Relaxed point defects in UTaC2 (P63/mmc)

Each is one defect in a periodic cell, named by the atoms that it adds and removes. Nearby atoms may have rearranged, and its site needn't be the most stable one. Unless it was free, the lattice is the bulk crystal's, which may come from another functional.

One C vacancy (C35Ta18U18, net moment 21.3 μB), relaxed in r2SCAN:
71
Lattice="-9.7657 0 0 4.8828 -8.4573 0 0 0 11.2322" pbc="T T T"
U 0 -5.65 0.003
U -8.127 -2.813 0.003
U -1.638 -2.813 0.003
C -1.637 -6.575 1.513
C 1.637 -6.575 1.513
C -6.508 -3.769 1.513
C -3.257 -3.769 1.513
C 0 -3.759 1.522
C -8.146 -0.933 1.513
C -4.883 -0.94 1.509
C -1.62 -0.933 1.513
Ta -3.226 -7.534 2.83
Ta 0 -7.518 2.793
Ta 3.226 -7.534 2.83
Ta -4.883 -4.665 2.83
Ta -1.649 -4.711 2.788
Ta 1.649 -4.711 2.788
Ta -6.51 -1.879 2.793
Ta -3.255 -1.879 2.793
Ta 0 -1.855 2.788
C -4.883 -6.578 3.96
C -1.629 -6.59 4.071
C 1.629 -6.59 4.071
C -6.499 -3.754 4.071
C -3.267 -3.754 4.071
C 0 -3.759 4.062
C -8.128 -0.932 4.071
C -4.883 -0.94 4.07
C -1.638 -0.932 4.071
U -4.883 -8.438 5.607
U -6.494 -5.648 5.607
U -3.272 -5.648 5.607
U 0 -5.636 5.601
U -4.883 -2.816 5.614
U -1.626 -2.82 5.601
U 1.626 -2.82 5.601
U -6.508 -0.001 5.614
U -3.258 -0.001 5.614
C -3.249 -7.521 7.138
C 0 -7.514 7.142
C 3.249 -7.521 7.138
C -4.883 -4.691 7.138
C -1.623 -4.696 7.148
C 1.623 -4.696 7.148
C -6.514 -1.881 7.142
C -3.252 -1.881 7.142
C 0 -1.885 7.148
Ta -4.883 -6.578 8.389
Ta -1.625 -6.574 8.416
Ta 1.625 -6.574 8.416
Ta -6.515 -3.758 8.416
Ta -3.25 -3.758 8.416
Ta 0 -3.759 8.431
Ta -8.14 -0.944 8.416
Ta -4.883 -0.94 8.421
Ta -1.626 -0.944 8.416
C -3.258 -7.516 9.661
C 0 -7.521 9.693
C 3.258 -7.516 9.661
C -4.883 -4.702 9.661
C -1.657 -4.715 9.732
C 1.657 -4.715 9.732
C -6.508 -1.878 9.693
C -3.258 -1.878 9.693
C 0 -1.845 9.732
U -1.64 -8.45 11.226
U 1.64 -8.45 11.226
U -4.883 -8.388 11.189
U -6.451 -5.673 11.189
U -3.315 -5.673 11.189
U -4.883 -2.833 11.226
